Relaxed structures from a DFT study of W at the coincidence interface of Mo(110) with TiN(001)

They can include metastable forms and reference structures, such as a clean host or a free molecule. Learned potentials proposed many of the starting structures, and made any amorphous part.

A slab (Mo69N40Ti40W), relaxed in r2SCAN with the first 32 atoms held:
150
Lattice="8.1857 0 0 1.819 10.29 0 0 0 33.25" pbc="T T F"
N 4.089 0.005 12.863
N 6.086 2.062 12.922
N 3.911 8.238 12.922
N 8.182 0.005 13.041
Ti 6.168 0.064 13.035
Ti 4.034 2.011 12.991
Ti 6.02 4.098 13.034
Ti 3.977 6.202 13.034
Ti 5.963 8.289 12.991
Ti 3.829 10.236 13.035
N 2.019 2.01 13.082
Ti 8.172 2.113 13.133
N 4.009 4.092 13.115
N 8.086 4.113 13.121
Ti 1.993 4.152 13.093
Ti 8.005 6.148 13.093
N 1.911 6.187 13.121
N 5.988 6.208 13.115
Ti 1.825 8.187 13.133
N 7.979 8.29 13.082
Mo 4.084 3.924 15.32
Mo 5.913 6.376 15.32
Mo 2.296 1.404 15.428
Mo 7.701 8.896 15.428
Mo 7.676 1.217 15.636
Mo 5.024 1.285 15.592
Mo 6.889 3.854 15.612
Mo 3.108 6.446 15.612
Mo 4.973 9.015 15.592
Mo 2.321 9.083 15.636
Mo 1.295 3.851 15.683
Mo 8.702 6.449 15.683
N 2.042 0.005 6.499
N 6.136 0.005 6.499
N 4.044 2.067 6.505
N 8.138 2.067 6.509
N 1.952 4.123 6.532
N 6.045 4.124 6.524
N 3.952 6.176 6.524
N 8.045 6.177 6.532
N 1.859 8.233 6.509
N 5.954 8.233 6.505
Ti 4.089 0.005 6.67
Ti 8.182 0.005 6.69
Ti 1.997 2.068 6.703
Ti 6.091 2.07 6.685
Ti 3.998 4.125 6.713
Ti 8.091 4.125 6.714
Ti 1.906 6.175 6.714
Ti 5.999 6.176 6.713
Ti 3.906 8.23 6.685
Ti 8 8.232 6.703
Ti 2.038 0.005 8.714
N 4.089 0.005 8.677
Ti 6.14 0.006 8.713
N 8.182 0.005 8.716
N 1.997 2.065 8.735
Ti 4.042 2.066 8.722
N 6.092 2.065 8.701
Ti 8.14 2.064 8.722
Ti 1.952 4.121 8.746
Ti 6.044 4.125 8.739
N 8.092 4.122 8.747
N 1.906 6.178 8.747
Ti 3.953 6.175 8.739
Ti 8.045 6.179 8.746
Ti 1.857 8.236 8.722
N 3.905 8.235 8.701
Ti 5.955 8.234 8.722
N 8.001 8.235 8.735
N 3.998 4.122 8.752
N 5.999 6.178 8.752
Ti 4.089 0.005 10.83
Ti 6.102 2.06 10.843
Ti 3.895 8.24 10.843
N 2.038 0.005 10.872
N 6.14 0.005 10.872
Ti 8.182 0.005 10.861
Ti 1.989 2.057 10.879
N 4.042 2.064 10.872
N 8.141 2.062 10.904
N 1.951 4.12 10.932
Ti 3.994 4.117 10.909
N 6.047 4.125 10.903
Ti 8.097 4.113 10.885
Ti 1.9 6.186 10.884
N 3.951 6.176 10.903
Ti 6.003 6.183 10.909
N 8.047 6.18 10.932
N 1.856 8.238 10.904
N 5.956 8.236 10.872
Ti 8.008 8.243 10.879
Mo 4.088 0.006 17.677
Mo 3.176 2.6 17.727
Mo 5.878 2.58 17.712
Mo 4.998 5.15 17.71
Mo 4.117 7.721 17.711
Mo 6.82 7.701 17.727
Mo 1.366 0.045 17.779
Mo 0.458 2.551 17.789
Mo 2.303 5.143 17.767
Mo 7.693 5.158 17.767
Mo 9.537 7.75 17.789
Mo 8.629 10.256 17.779
Mo 2.293 1.282 19.977
Mo 4.993 1.295 19.978
Mo 7.705 1.291 19.987
Mo 1.355 3.857 19.974
Mo 4.1 3.86 19.972
Mo 6.815 3.866 19.973
Mo 3.179 6.436 19.971
Mo 5.894 6.442 19.971
Mo 8.639 6.444 19.975
Mo 2.289 9.011 19.986
Mo 5.002 9.007 19.977
Mo 7.702 9.02 19.978
Mo 1.353 0.013 22.209
Mo 6.82 0.002 22.21
Mo 0.46 2.578 22.199
Mo 3.174 2.584 22.21
Mo 5.881 2.557 22.211
Mo 7.717 5.139 22.182
Mo 2.275 5.16 22.183
Mo 4.996 5.152 22.196
Mo 4.111 7.745 22.209
Mo 6.821 7.718 22.209
Mo 9.534 7.724 22.2
Mo 4.087 0.005 22.252
Mo 2.28 1.274 24.449
Mo 7.689 1.317 24.429
Mo 1.337 3.868 24.42
Mo 4.103 3.861 24.441
Mo 6.824 3.876 24.381
W 3.172 6.427 24.387
Mo 5.893 6.446 24.432
Mo 8.655 6.434 24.418
Mo 2.3 8.992 24.428
Mo 4.989 1.313 24.476
Mo 5.001 8.987 24.475
Mo 7.712 9.03 24.451
Mo 3.047 2.573 26.508
Mo 8.602 2.614 26.515
Mo 1.391 7.684 26.515
Mo 6.957 7.719 26.513
Mo 1.161 0.118 26.584
Mo 2.328 5.087 26.566
Mo 7.665 5.209 26.562
Mo 8.829 10.191 26.582
Mo 5.422 3.992 26.751
Mo 4.598 6.263 26.751

A slab (Mo69N40Ti40W), relaxed in r2SCAN with the first 32 atoms held:
150
Lattice="8.1857 0 0 1.819 10.29 0 0 0 33.25" pbc="T T F"
N 4.089 0.005 12.863
N 6.086 2.062 12.922
N 3.911 8.238 12.922
N 8.182 0.005 13.041
Ti 6.168 0.064 13.035
Ti 4.034 2.011 12.991
Ti 6.02 4.098 13.034
Ti 3.977 6.202 13.034
Ti 5.963 8.289 12.991
Ti 3.829 10.236 13.035
N 2.019 2.01 13.082
Ti 8.172 2.113 13.133
N 4.009 4.092 13.115
N 8.086 4.113 13.121
Ti 1.993 4.152 13.093
Ti 8.005 6.148 13.093
N 1.911 6.187 13.121
N 5.988 6.208 13.115
Ti 1.825 8.187 13.133
N 7.979 8.29 13.082
Mo 4.084 3.924 15.32
Mo 5.913 6.376 15.32
Mo 2.296 1.404 15.428
Mo 7.701 8.896 15.428
Mo 7.676 1.217 15.636
Mo 5.024 1.285 15.592
Mo 6.889 3.854 15.612
Mo 3.108 6.446 15.612
Mo 4.973 9.015 15.592
Mo 2.321 9.083 15.636
Mo 1.295 3.851 15.683
Mo 8.702 6.449 15.683
N 2.042 0.005 6.499
N 6.136 0.005 6.499
N 4.043 2.067 6.505
N 8.138 2.067 6.509
N 1.952 4.123 6.532
N 6.045 4.124 6.524
N 3.952 6.176 6.524
N 8.045 6.177 6.532
N 1.859 8.233 6.509
N 5.954 8.233 6.505
Ti 4.089 0.005 6.67
Ti 8.182 0.005 6.69
Ti 1.997 2.068 6.703
Ti 6.091 2.069 6.685
Ti 3.998 4.125 6.713
Ti 8.091 4.125 6.714
Ti 1.906 6.175 6.714
Ti 5.999 6.176 6.713
Ti 3.906 8.23 6.686
Ti 8 8.232 6.703
Ti 2.038 0.005 8.714
N 4.089 0.005 8.677
Ti 6.14 0.006 8.714
N 8.182 0.005 8.716
N 1.997 2.065 8.735
Ti 4.042 2.066 8.722
N 6.092 2.065 8.701
Ti 8.14 2.064 8.722
Ti 1.952 4.121 8.746
Ti 6.044 4.125 8.739
N 8.092 4.122 8.747
N 1.906 6.178 8.747
Ti 3.953 6.175 8.739
Ti 8.045 6.179 8.746
Ti 1.857 8.236 8.722
N 3.905 8.235 8.701
Ti 5.955 8.234 8.722
N 8.001 8.235 8.735
N 3.998 4.122 8.752
N 6 6.178 8.752
Ti 4.089 0.005 10.83
Ti 6.102 2.06 10.843
Ti 3.895 8.24 10.843
N 2.038 0.005 10.872
N 6.14 0.005 10.872
Ti 8.182 0.005 10.861
Ti 1.989 2.057 10.879
N 4.042 2.064 10.872
N 8.141 2.062 10.905
N 1.951 4.12 10.932
Ti 3.995 4.117 10.909
N 6.047 4.125 10.903
Ti 8.098 4.113 10.885
Ti 1.9 6.186 10.885
N 3.951 6.176 10.903
Ti 6.003 6.183 10.909
N 8.047 6.18 10.932
N 1.856 8.238 10.904
N 5.956 8.236 10.872
Ti 8.008 8.243 10.879
Mo 4.089 0.005 17.677
Mo 3.176 2.6 17.727
Mo 5.879 2.58 17.711
Mo 4.998 5.15 17.711
Mo 4.117 7.72 17.712
Mo 6.82 7.701 17.727
Mo 1.367 0.045 17.778
Mo 0.459 2.551 17.789
Mo 2.303 5.143 17.767
Mo 7.693 5.157 17.767
Mo 9.537 7.749 17.789
Mo 8.63 10.255 17.778
Mo 2.294 1.281 19.975
Mo 4.994 1.294 19.978
Mo 7.706 1.289 19.986
Mo 1.356 3.857 19.975
Mo 4.101 3.86 19.972
Mo 6.816 3.865 19.973
Mo 3.179 6.435 19.973
Mo 5.894 6.441 19.973
Mo 8.638 6.443 19.974
Mo 2.289 9.01 19.985
Mo 5.002 9.006 19.979
Mo 7.702 9.019 19.977
Mo 1.355 0.011 22.208
Mo 4.089 0.005 22.25
Mo 6.822 -0.001 22.209
Mo 0.46 2.578 22.198
Mo 3.174 2.584 22.209
Mo 5.883 2.556 22.21
Mo 4.997 5.15 22.195
Mo 7.717 5.139 22.185
Mo 2.276 5.161 22.184
Mo 4.112 7.744 22.213
Mo 6.82 7.715 22.211
Mo 9.534 7.722 22.199
Mo 2.28 1.269 24.448
Mo 7.691 1.315 24.427
Mo 1.337 3.865 24.419
Mo 4.101 3.852 24.433
Mo 6.824 3.876 24.381
Mo 3.172 6.423 24.388
Mo 5.888 6.441 24.441
Mo 8.657 6.434 24.42
W 2.301 8.989 24.428
Mo 7.714 9.025 24.449
Mo 4.989 1.312 24.474
Mo 5.002 8.986 24.474
Mo 3.051 2.575 26.502
Mo 8.607 2.612 26.515
Mo 1.384 7.684 26.526
Mo 6.96 7.717 26.518
Mo 1.167 0.113 26.584
Mo 2.335 5.089 26.558
Mo 7.667 5.208 26.562
Mo 8.828 10.191 26.575
Mo 5.412 4.013 26.748
Mo 4.594 6.28 26.757

A slab (Mo70N40Ti40W), relaxed in r2SCAN with the first 32 atoms held:
151
Lattice="8.1857 0 0 1.819 10.29 0 0 0 33.25" pbc="T T F"
N 4.089 0.005 12.863
N 6.086 2.062 12.922
N 3.911 8.238 12.922
N 8.182 0.005 13.041
Ti 6.168 0.064 13.035
Ti 4.034 2.011 12.991
Ti 6.02 4.098 13.034
Ti 3.977 6.202 13.034
Ti 5.963 8.289 12.991
Ti 3.829 10.236 13.035
N 2.019 2.01 13.082
Ti 8.172 2.113 13.133
N 4.009 4.092 13.115
N 8.086 4.113 13.121
Ti 1.993 4.152 13.093
Ti 8.005 6.148 13.093
N 1.911 6.187 13.121
N 5.988 6.208 13.115
Ti 1.825 8.187 13.133
N 7.979 8.29 13.082
Mo 4.084 3.924 15.32
Mo 5.913 6.376 15.32
Mo 2.296 1.404 15.428
Mo 7.701 8.896 15.428
Mo 7.676 1.217 15.636
Mo 5.024 1.285 15.592
Mo 6.889 3.854 15.612
Mo 3.108 6.446 15.612
Mo 4.973 9.015 15.592
Mo 2.321 9.083 15.636
Mo 1.295 3.851 15.683
Mo 8.702 6.449 15.683
W 3.132 1.141 4.777
N 3.834 10.264 5.725
N 4.02 2.05 6.4
N 8.114 2.085 6.524
N 6.033 4.127 6.507
N 3.951 6.191 6.508
N 8.046 6.173 6.545
N 1.879 8.233 6.522
N 5.985 8.205 6.531
N 8.013 10.267 6.547
Ti 1.912 2.165 6.617
N 1.92 4.159 6.592
Ti 3.909 8.223 6.631
Ti 6.02 10.204 6.586
Ti 1.841 10.279 6.645
Ti 6.114 2.065 6.657
Ti 8.055 4.148 6.727
Ti 3.995 4.16 6.679
Ti 1.904 6.193 6.728
Ti 6.001 6.174 6.717
Ti 8.04 8.207 6.72
Ti 4.021 2.042 8.609
N 0.009 0.006 8.701
Ti 6.141 0.009 8.721
N 1.993 2.064 8.743
N 6.08 2.06 8.677
Ti 8.143 2.053 8.727
N 3.991 4.117 8.725
Ti 6.029 4.112 8.733
Ti 3.957 6.188 8.731
N 3.912 8.247 8.685
Ti 5.943 8.242 8.732
N 8.012 8.235 8.741
Ti 1.884 8.254 8.725
N 5.915 10.288 8.683
Ti 2.058 0.019 8.801
Ti 1.956 4.105 8.762
N 8.084 4.12 8.752
N 1.906 6.182 8.751
N 6 6.176 8.753
Ti 8.042 6.181 8.767
Ti 4.096 0.011 10.838
N 4.04 2.065 10.842
Ti 6.101 2.061 10.836
Ti 3.899 8.235 10.839
N 2.039 0.004 10.873
N 6.143 0.006 10.876
Ti 8.181 0.008 10.857
Ti 1.988 2.064 10.904
N 8.14 2.063 10.905
N 1.95 4.123 10.938
Ti 3.995 4.11 10.909
N 6.045 4.124 10.901
Ti 8.095 4.113 10.88
Ti 1.9 6.186 10.886
N 3.952 6.171 10.899
Ti 6.004 6.18 10.905
N 8.047 6.179 10.938
N 1.859 8.238 10.907
N 5.959 8.237 10.875
Ti 8.011 8.244 10.876
Mo 4.09 0.005 17.676
Mo 3.177 2.599 17.727
Mo 5.879 2.579 17.712
Mo 4.999 5.15 17.71
Mo 4.119 7.721 17.711
Mo 6.821 7.701 17.727
Mo 1.367 0.045 17.778
Mo 0.46 2.551 17.788
Mo 2.304 5.143 17.767
Mo 7.694 5.157 17.767
Mo 9.538 7.749 17.788
Mo 8.631 10.256 17.778
Mo 2.295 1.281 19.976
Mo 4.995 1.294 19.978
Mo 7.708 1.29 19.986
Mo 1.358 3.857 19.975
Mo 4.102 3.859 19.971
Mo 6.818 3.865 19.972
Mo 3.181 6.435 19.973
Mo 5.896 6.441 19.971
Mo 8.641 6.443 19.975
Mo 2.291 9.01 19.985
Mo 5.004 9.006 19.978
Mo 7.704 9.019 19.976
Mo 1.356 0.01 22.209
Mo 4.09 0.005 22.25
Mo 6.824 0 22.209
Mo 0.463 2.577 22.198
Mo 3.176 2.584 22.209
Mo 5.885 2.556 22.21
Mo 5 5.15 22.194
Mo 7.72 5.138 22.183
Mo 2.279 5.161 22.183
Mo 4.115 7.744 22.21
Mo 6.823 7.716 22.209
Mo 9.537 7.723 22.198
Mo 2.284 1.271 24.447
Mo 7.694 1.313 24.428
Mo 1.341 3.866 24.418
Mo 4.107 3.856 24.436
Mo 6.826 3.875 24.383
Mo 3.174 6.424 24.382
Mo 5.893 6.444 24.435
Mo 8.66 6.434 24.417
Mo 2.306 8.986 24.427
Mo 7.716 9.028 24.448
Mo 4.993 1.312 24.471
Mo 5.007 8.986 24.473
Mo 3.045 2.577 26.509
Mo 8.612 2.614 26.515
Mo 1.39 7.685 26.514
Mo 6.956 7.722 26.508
Mo 1.168 0.107 26.577
Mo 2.334 5.089 26.559
Mo 7.667 5.21 26.559
Mo 8.834 10.192 26.577
Mo 5.409 4.019 26.749
Mo 4.589 6.288 26.747

A slab (Mo69N40Ti40W), relaxed in r2SCAN with the first 32 atoms held:
150
Lattice="8.1857 0 0 1.819 10.29 0 0 0 33.25" pbc="T T F"
N 4.089 0.005 12.863
N 6.086 2.062 12.922
N 3.911 8.238 12.922
N 8.182 0.005 13.041
Ti 6.168 0.064 13.035
Ti 4.034 2.011 12.991
Ti 6.02 4.098 13.034
Ti 3.977 6.202 13.034
Ti 5.963 8.289 12.991
Ti 3.829 10.236 13.035
N 2.019 2.01 13.082
Ti 8.172 2.113 13.133
N 4.009 4.092 13.115
N 8.086 4.113 13.121
Ti 1.993 4.152 13.093
Ti 8.005 6.148 13.093
N 1.911 6.187 13.121
N 5.988 6.208 13.115
Ti 1.825 8.187 13.133
N 7.979 8.29 13.082
Mo 4.084 3.924 15.32
Mo 5.913 6.376 15.32
Mo 2.296 1.404 15.428
Mo 7.701 8.896 15.428
Mo 7.676 1.217 15.636
Mo 5.024 1.285 15.592
Mo 6.889 3.854 15.612
Mo 3.108 6.446 15.612
Mo 4.973 9.015 15.592
Mo 2.321 9.083 15.636
Mo 1.295 3.851 15.683
Mo 8.702 6.449 15.683
N 2.042 0.005 6.498
N 6.136 0.005 6.499
N 4.044 2.067 6.505
N 8.138 2.067 6.51
N 1.952 4.123 6.532
N 6.045 4.124 6.524
N 3.952 6.176 6.524
N 8.045 6.177 6.532
N 1.859 8.233 6.509
N 5.954 8.233 6.505
Ti 4.089 0.005 6.669
Ti 8.182 0.005 6.69
Ti 1.997 2.068 6.703
Ti 6.091 2.069 6.686
Ti 3.998 4.125 6.713
Ti 8.091 4.125 6.714
Ti 1.907 6.175 6.714
Ti 5.999 6.176 6.712
Ti 3.906 8.23 6.685
Ti 8 8.232 6.703
Ti 2.038 0.005 8.713
N 4.089 0.005 8.677
Ti 6.14 0.005 8.713
N 8.182 0.005 8.716
N 1.997 2.065 8.735
Ti 4.042 2.066 8.722
N 6.092 2.065 8.701
Ti 8.14 2.064 8.722
Ti 1.952 4.121 8.746
Ti 6.045 4.125 8.739
N 8.092 4.122 8.747
N 1.906 6.178 8.747
Ti 3.953 6.175 8.739
Ti 8.045 6.179 8.746
Ti 1.857 8.236 8.722
N 3.906 8.235 8.701
Ti 5.956 8.234 8.722
N 8.001 8.235 8.735
N 3.998 4.122 8.752
N 6 6.178 8.752
Ti 4.089 0.005 10.831
Ti 6.102 2.06 10.843
Ti 3.895 8.24 10.843
N 2.038 0.005 10.872
N 6.14 0.005 10.872
Ti 8.182 0.005 10.862
Ti 1.989 2.057 10.879
N 4.042 2.064 10.872
N 8.141 2.062 10.905
N 1.951 4.12 10.932
Ti 3.994 4.117 10.908
N 6.047 4.125 10.903
Ti 8.098 4.114 10.885
Ti 1.9 6.187 10.885
N 3.951 6.176 10.903
Ti 6.003 6.183 10.91
N 8.047 6.18 10.932
N 1.856 8.238 10.905
N 5.956 8.236 10.872
Ti 8.008 8.243 10.88
Mo 4.091 0.004 17.675
Mo 3.178 2.602 17.725
Mo 5.882 2.581 17.714
Mo 4.998 5.149 17.712
Mo 4.117 7.717 17.711
Mo 6.822 7.696 17.732
Mo 1.368 0.044 17.779
Mo 0.461 2.551 17.789
Mo 2.301 5.143 17.77
Mo 7.697 5.158 17.769
Mo 9.54 7.748 17.787
Mo 8.633 10.253 17.775
Mo 2.294 1.284 19.97
Mo 5 1.292 19.967
Mo 7.712 1.294 19.983
Mo 1.362 3.858 19.976
Mo 4.099 3.863 19.971
Mo 6.817 3.868 19.967
Mo 3.185 6.436 19.976
Mo 5.897 6.444 19.973
Mo 8.647 6.434 19.987
Mo 2.29 9.006 19.988
Mo 5.004 9.006 19.978
Mo 7.71 9.011 19.975
Mo 1.351 0.009 22.201
Mo 6.818 -0.001 22.207
Mo 0.459 2.58 22.193
Mo 3.18 2.572 22.204
Mo 5.897 2.567 22.2
Mo 7.728 5.149 22.194
Mo 2.292 5.164 22.207
Mo 5.008 5.156 22.203
Mo 4.108 7.737 22.234
Mo 6.832 7.714 22.2
Mo 9.55 7.726 22.211
Mo 5.901 10.282 22.228
Mo 2.29 1.278 24.443
Mo 7.714 1.302 24.407
Mo 1.372 3.866 24.43
Mo 4.097 3.864 24.435
Mo 6.818 3.861 24.431
Mo 8.658 6.428 24.41
Mo 5.897 6.451 24.448
Mo 2.292 9 24.446
Mo 5.008 9.014 24.416
Mo 7.718 9.016 24.44
W 4.995 1.284 24.455
Mo 3.194 6.444 24.463
Mo 3.189 2.6 26.517
Mo 5.927 2.647 26.528
Mo 2.264 5.08 26.518
Mo 5.009 5.114 26.525
Mo 1.141 0.14 26.59
Mo 0.485 2.533 26.57
Mo 7.71 5.191 26.567
Mo 7.035 7.581 26.593
Mo 9.441 7.745 26.575
Mo 8.733 10.278 26.567
